Relaxed crystal structures

Sn2OF5 (C2/m), relaxed in PBE:
{"group": "C2/m", "cell": {"a": 9.374, "b": 6.791, "c": 8.519, "beta": 116.87}, "sites": [["Sn", "2a", 0, 0, 0], ["Sn", "2c", 0, 0, 0.5], ["Sn", "4i", 0.4751, 0, 0.1763], ["O", "4g", 0, 0.3061, 0], ["F", "4i", 0.1022, 0, 0.2586], ["F", "4i", 0.2237, 0, 0.0036], ["F", "4i", 0.2949, 0, 0.6507], ["F", "8j", 0.0784, 0.2921, 0.6966]]}

PdSnF6 (R-3), relaxed in PBE:
{"group": "R-3", "cell": {"a": 5.441, "c": 14.576}, "sites": [["Sn", "3a", 0, 0, 0], ["Pd", "3b", 0, 0, 0.5], ["F", "18f", 0.2838, 0.3164, 0.0792]]}

AgSnF6 (P-1), relaxed in PBE:
{"group": "P-1", "cell": {"a": 5.979, "b": 6.036, "c": 5.734, "alpha": 57.15, "beta": 57.13, "gamma": 53.44}, "sites": [["Sn", "1a", 0, 0, 0], ["Ag", "1h", 0.5, 0.5, 0.5], ["F", "2i", 0.3382, 0.0916, 0.7877], ["F", "2i", 0.7548, 0.3621, 0.1218], ["F", "2i", 0.1158, 0.7576, 0.3699]]}

Sn2O2F9 (Immm), relaxed in PBE:
{"group": "Immm", "cell": {"a": 4.156, "b": 8.055, "c": 12.116}, "sites": [["Sn", "4i", 0, 0, 0.1721], ["F", "2a", 0, 0, 0], ["F", "4i", 0, 0, 0.3316], ["F", "4j", 0.5, 0, 0.1554], ["F", "8l", 0, 0.2406, 0.156], ["O", "4g", 0, 0.4287, 0]]}

AgSnF8 (C2/m), relaxed in PBE:
{"group": "C2/m", "cell": {"a": 10.948, "b": 5.856, "c": 5.104, "beta": 92.77}, "sites": [["Ag", "2a", 0, 0, 0], ["Sn", "2d", 0, 0.5, 0.5], ["F", "4i", 0.1461, 0, 0.2151], ["F", "4i", 0.3466, 0, 0.6623], ["F", "8j", 0.0701, 0.2529, 0.7586]]}

AuSnF8 (P-1), no spin, relaxed in PBE:
{"group": "P-1", "cell": {"a": 8.37, "b": 7.761, "c": 6.296, "alpha": 106.67, "beta": 109.87, "gamma": 89.59}, "sites": [["Sn", "1a", 0, 0, 0], ["Sn", "1d", 0.5, 0, 0], ["Au", "1c", 0, 0.5, 0], ["Au", "1e", 0.5, 0.5, 0], ["F", "2i", 0.2533, 0.0195, 0.0056], ["F", "2i", 1.0053, 0.2828, 0.1116], ["F", "2i", 0.083, 0.0177, 0.3243], ["F", "2i", 0.5518, 0.2921, 0.132], ["F", "2i", 0.5797, 0.0059, 0.3201], ["F", "2i", 0.1018, 0.6412, 0.326], ["F", "2i", 0.7249, 0.6209, 0.1947], ["F", "2i", 0.4066, 0.6159, 0.2408]]}

AuSnF8 (Cm), relaxed in PBE:
{"group": "Cm", "cell": {"a": 8.225, "b": 13.341, "c": 7.524, "beta": 106.91}, "sites": [["Sn", "4b", 0, 0.2485, 0], ["Au", "2a", 0.9938, 0, 0.2494], ["Au", "2a", 0.5028, 0, 0.7409], ["F", "4b", 0.749, 0.2239, -0.0024], ["F", "4b", 0.0838, 0.1083, 0.1104], ["F", "4b", 0.4165, 0.1059, 0.8818], ["F", "4b", 0.0423, 0.3115, 0.234], ["F", "4b", 0.9509, 0.1958, 0.7569], ["F", "4b", 0.9121, 0.1025, 0.3749], ["F", "4b", 0.582, 0.1016, 0.6119], ["F", "2a", 0.2861, 0, 0.5503], ["F", "2a", 0.7181, 0, 0.9369]]}

AgSnF8 (Cm), relaxed in PBE:
{"group": "Cm", "cell": {"a": 8.297, "b": 13.615, "c": 7.067, "beta": 113.4}, "sites": [["Sn", "4b", 0, 0.2491, 0], ["Ag", "2a", 0.9987, 0, 0.2502], ["Ag", "2a", 0.5005, 0, 0.7458], ["F", "4b", 0.7491, 0.2318, 0.9984], ["F", "4b", 0.0751, 0.1058, 0.098], ["F", "4b", 0.427, 0.1039, 0.9], ["F", "4b", 0.0806, 0.297, 0.2737], ["F", "4b", 0.9141, 0.2075, 0.7218], ["F", "4b", 0.9254, 0.0988, 0.3855], ["F", "4b", 0.5701, 0.0986, 0.6073], ["F", "2a", 0.2632, 0, 0.5196], ["F", "2a", 0.7371, 0, 0.9755]]}

CuSnF6 (P-1), relaxed in PBE:
{"group": "P-1", "cell": {"a": 5.645, "b": 5.769, "c": 5.491, "alpha": 58.45, "beta": 57.85, "gamma": 54.8}, "sites": [["Sn", "1a", 0, 0, 0], ["Cu", "1h", 0.5, 0.5, 0.5], ["F", "2i", 0.3418, 0.1197, 0.7701], ["F", "2i", 0.74, 0.361, 0.1483], ["F", "2i", 0.1428, 0.7488, 0.3666]]}
